Relaxed point defects in Ca8Ta16O31 (Cm)

Each is one defect in a periodic cell, named by the atoms that it adds and removes. Nearby atoms may have rearranged, and its site needn't be the most stable one. Unless it was free, the lattice is the bulk crystal's, which may come from another functional.

O in place of one Ta atom (Ca16O63Ta31, charge -5), loosely relaxed in r2SCAN:
110
Lattice="10.0637 0 0.0005 0 11.6274 0 0.0006 0 11.9421" pbc="T T T"
Ca 0.907 11.603 0.033
O 0.045 1.505 1.647
O 0.047 4.372 1.626
O 5.067 4.368 1.625
O 7.588 5.861 1.647
O 0.047 7.318 1.641
O 5.07 7.328 1.627
O 2.562 0.029 1.708
O 7.599 0.023 1.669
O 5.063 1.478 1.659
O 2.582 2.931 1.697
O 7.627 2.937 1.668
O 2.554 5.852 1.66
O 2.577 8.76 1.713
O 7.618 8.752 1.708
O 0.037 10.161 1.669
O 5.06 10.192 1.664
Ta 4.233 5.846 2.932
Ta 9.265 5.848 2.938
Ta 4.237 0.037 3.017
Ta 9.267 0.028 2.953
Ta 1.74 1.482 2.998
Ta 6.763 1.485 2.969
Ta 4.237 2.935 2.999
Ta 9.27 2.939 2.994
Ta 1.737 4.388 2.977
Ta 6.766 4.392 2.95
Ta 1.733 7.299 2.989
Ta 6.761 7.301 2.983
Ta 9.265 8.749 3.04
Ta 4.237 8.757 3.02
Ta 1.741 10.213 3.015
Ta 6.762 10.205 2.988
O 7.623 0.039 4.265
O 2.57 0.056 4.309
O 0.022 1.464 4.318
O 5.093 1.519 4.298
O 2.55 2.943 4.309
O 7.617 2.95 4.255
O 0.024 4.432 4.31
O 5.08 4.421 4.293
O 2.587 5.841 4.259
O 7.61 5.834 4.261
O 0.042 7.271 4.342
O 5.071 7.271 4.322
O 2.566 8.735 4.305
O 7.578 8.748 4.314
O 0.037 10.225 4.341
O 5.098 10.2 4.287
Ca 0.827 2.976 5.931
Ca 6.124 2.979 5.93
Ca 4.08 5.798 6.045
Ca 1.036 8.83 5.991
Ca 5.909 8.846 5.975
Ca 9.068 5.865 6.057
Ca 9.113 11.597 6.067
Ca 3.356 0.986 6.736
O 5.426 1.572 7.408
O 2.426 2.943 7.481
O 10.01 1.424 7.568
O 7.616 2.929 7.635
O 5.026 4.329 7.558
O 10.018 4.322 7.554
O 2.476 5.782 7.598
O 4.984 7.267 7.612
O 10.011 7.267 7.589
O 5.011 10.045 7.647
O 9.944 10.049 7.607
O 7.533 11.569 7.65
O 2.431 8.614 7.703
O 7.46 8.667 7.679
O 3.884 0.306 8.683
Ta 5.817 0.075 8.861
Ta 8.376 1.426 8.949
Ta 3.311 4.237 8.908
Ta 8.376 4.335 8.942
Ta 0.809 5.749 8.887
Ta 5.842 5.767 8.901
Ta 3.166 10.151 8.95
Ta 0.8 11.538 8.927
Ta 0.895 2.792 8.957
Ta 5.883 2.9 8.961
Ta 3.293 7.192 8.963
Ta 8.311 7.202 8.952
Ta 0.762 8.644 9.013
Ta 5.804 8.702 9.014
Ta 8.309 10.124 8.972
O 2.457 5.748 10.217
O 7.517 11.597 10.217
O 10.042 1.401 10.323
O 7.58 2.909 10.275
O 2.409 2.978 10.291
O 5.005 4.374 10.292
O 10.05 4.373 10.307
O 7.493 5.772 10.267
O 4.989 7.212 10.331
O 10.004 7.155 10.324
O 2.429 8.58 10.291
O 7.469 8.665 10.304
O 9.946 10.089 10.35
O 5.031 10.2 10.341
O 5.334 1.472 10.406
O 2.253 11.255 10.394
Ca 4.023 2.739 11.69
Ca 9.16 2.907 11.827
Ca 4.034 8.789 11.841
Ca 6.028 0.009 11.927
Ca 1.001 5.783 11.932
Ca 5.962 5.79 11.941
Ca 9.076 8.649 11.871

O in place of one Ta atom (Ca16O63Ta31, charge -2, atomic moments summing to 0.7 μB), loosely relaxed in r2SCAN:
110
Lattice="10.0637 0 0.0005 0 11.6274 0 0.0006 0 11.9421" pbc="T T T"
Ca 6.025 0.02 0.031
Ca 0.995 5.8 0.029
Ca 5.985 5.783 0.038
Ca 0.989 11.624 0.029
O 0.05 4.346 1.647
O 5.081 4.34 1.647
O 5.083 7.303 1.648
O 2.574 0.006 1.687
O 7.605 0.004 1.684
O 0.052 1.486 1.653
O 5.084 1.472 1.659
O 2.591 2.91 1.706
O 7.634 2.914 1.708
O 2.567 5.827 1.673
O 7.596 5.825 1.675
O 0.05 7.3 1.651
O 2.595 8.731 1.715
O 7.625 8.73 1.722
O 0.05 10.151 1.658
O 5.082 10.159 1.663
Ta 4.244 5.819 2.949
Ta 4.247 0.009 2.976
Ta 9.279 0.008 2.959
Ta 1.748 1.461 2.995
Ta 6.779 1.461 2.995
Ta 4.246 2.913 3.015
Ta 9.279 2.916 3.033
Ta 1.746 4.367 2.989
Ta 6.774 4.365 2.989
Ta 9.275 5.822 2.957
Ta 1.743 7.275 2.995
Ta 6.773 7.275 2.999
Ta 4.245 8.731 3.039
Ta 9.275 8.728 3.043
Ta 1.747 10.183 3.001
Ta 6.775 10.184 3.005
O 2.592 0.014 4.284
O 7.633 0.011 4.284
O 0.052 1.438 4.337
O 5.085 1.454 4.33
O 2.574 2.918 4.303
O 7.606 2.918 4.307
O 0.051 4.4 4.34
O 5.081 4.391 4.326
O 2.594 5.819 4.272
O 7.622 5.818 4.285
O 0.053 7.248 4.35
O 5.08 7.247 4.342
O 2.569 8.723 4.315
O 7.596 8.726 4.324
O 0.052 10.208 4.346
O 5.082 10.209 4.343
Ca 0.989 2.922 5.961
Ca 6.032 2.912 5.96
Ca 4.073 5.797 6.04
Ca 9.099 5.831 6.044
Ca 0.994 8.756 5.957
Ca 5.979 8.76 5.951
Ca 9.131 0.015 6.054
Ca 4.002 0.165 6.166
O 0.001 1.486 7.616
O 5.199 1.494 7.574
O 5.005 4.324 7.617
O 10.006 4.347 7.606
O 2.474 5.846 7.635
O 5 7.299 7.61
O 10.011 7.322 7.603
O 10.017 10.139 7.627
O 4.999 10.184 7.622
O 2.395 11.47 7.615
O 7.546 0.001 7.657
O 7.532 2.927 7.69
O 2.403 3.036 7.668
O 2.458 8.709 7.698
O 7.487 8.731 7.682
Ta 5.85 0.056 8.922
Ta 0.789 5.835 8.906
Ta 5.841 5.806 8.912
Ta 0.865 11.622 8.929
Ta 8.381 1.463 8.97
Ta 0.866 2.927 9.007
Ta 5.856 2.877 9.002
Ta 3.264 4.338 8.956
Ta 8.339 4.377 8.958
Ta 3.312 7.274 8.962
Ta 8.32 7.268 8.961
Ta 0.799 8.723 9.014
Ta 5.831 8.739 9.002
Ta 3.269 10.218 8.972
Ta 8.341 10.182 8.974
O 7.52 0.002 10.245
O 2.454 5.845 10.223
O 0.001 1.436 10.322
O 5.193 1.436 10.35
O 7.54 2.929 10.28
O 2.396 3.088 10.318
O 5.004 4.369 10.3
O 10.016 4.426 10.307
O 7.483 5.822 10.261
O 5.009 7.243 10.313
O 10.021 7.235 10.32
O 2.482 8.703 10.288
O 7.495 8.723 10.298
O 5.006 10.228 10.31
O 10.016 10.193 10.325
O 2.404 11.512 10.265
Ca 4.006 2.764 11.767
Ca 9.133 2.914 11.879
Ca 9.1 8.716 11.895
Ca 4.081 8.752 11.885

O in place of one Ta atom (Ca16O63Ta31, charge -4, atomic moments summing to 0.7 μB), loosely relaxed in r2SCAN:
110
Lattice="10.0637 0 0.0005 0 11.6274 0 0.0006 0 11.9421" pbc="T T T"
Ca 0.984 0.007 0.001
Ca 6.017 0.023 0.002
Ca 0.999 5.797 0.012
Ca 5.979 5.792 0.018
O 5.083 4.35 1.649
O 5.08 7.306 1.649
O 2.57 0.009 1.687
O 7.599 0.008 1.683
O 0.05 1.49 1.654
O 5.082 1.473 1.661
O 2.59 2.913 1.704
O 7.632 2.918 1.706
O 0.049 4.351 1.651
O 2.564 5.83 1.675
O 7.595 5.829 1.675
O 0.049 7.301 1.651
O 2.591 8.735 1.716
O 7.625 8.733 1.716
O 0.049 10.157 1.657
O 5.079 10.165 1.666
Ta 4.244 0.014 2.978
Ta 9.277 0.013 2.958
Ta 1.746 1.465 2.994
Ta 6.775 1.466 2.993
Ta 4.244 2.917 3.01
Ta 9.276 2.919 3.031
Ta 1.745 4.368 2.989
Ta 6.773 4.368 2.988
Ta 4.242 5.823 2.95
Ta 9.275 5.825 2.959
Ta 1.741 7.278 2.996
Ta 6.772 7.278 2.996
Ta 4.242 8.734 3.036
Ta 9.274 8.731 3.039
Ta 1.745 10.189 3
Ta 6.773 10.188 3.001
O 2.59 0.018 4.283
O 7.632 0.014 4.281
O 0.05 1.442 4.332
O 5.084 1.461 4.324
O 2.57 2.921 4.3
O 7.602 2.921 4.304
O 0.05 4.401 4.337
O 5.078 4.394 4.32
O 2.593 5.822 4.272
O 7.621 5.823 4.284
O 0.05 7.254 4.348
O 5.079 7.251 4.337
O 2.565 8.727 4.313
O 7.594 8.729 4.319
O 0.05 10.21 4.34
O 5.083 10.207 4.337
Ca 0.984 2.924 5.987
Ca 6.027 2.924 5.986
Ca 0.992 8.761 5.975
Ca 5.979 8.754 5.966
Ca 9.132 0.018 6.074
Ca 4.071 5.799 6.065
Ca 9.083 5.832 6.073
Ca 3.995 0.174 6.211
O 5.18 1.511 7.557
O 10.035 1.496 7.604
O 5.002 4.34 7.603
O 10.006 4.354 7.592
O 2.471 5.849 7.623
O 4.991 7.307 7.605
O 10.021 7.325 7.599
O 5.011 10.145 7.588
O 10.005 10.133 7.608
O 2.361 11.481 7.582
O 7.534 11.626 7.639
O 7.533 2.936 7.671
O 2.399 3.025 7.653
O 2.46 8.71 7.68
O 7.496 8.731 7.671
Ta 0.862 0.014 8.925
Ta 5.801 0.049 8.917
Ta 0.8 5.827 8.909
Ta 5.838 5.808 8.912
Ta 8.35 1.468 8.967
Ta 0.859 2.918 9.007
Ta 5.817 2.896 9.003
Ta 3.292 4.317 8.96
Ta 8.338 4.375 8.959
Ta 3.301 7.281 8.963
Ta 8.33 7.272 8.959
Ta 0.811 8.739 9.012
Ta 5.834 8.742 8.999
Ta 3.298 10.25 8.966
Ta 8.334 10.191 8.969
O 2.456 5.853 10.239
O 7.513 -0.001 10.251
O 10.036 1.437 10.331
O 7.528 2.935 10.301
O 5.003 4.416 10.324
O 10.006 4.438 10.326
O 7.491 5.831 10.264
O 10.029 7.24 10.327
O 5.008 7.258 10.323
O 2.474 8.708 10.306
O 7.495 8.727 10.302
O 5.016 10.209 10.328
O 10.011 10.195 10.337
O 2.402 11.537 10.275
O 5.17 1.43 10.365
O 2.357 3.095 10.351
Ca 3.992 2.761 11.716
Ca 9.133 2.92 11.855
Ca 9.105 8.719 11.873
Ca 4.072 8.761 11.861
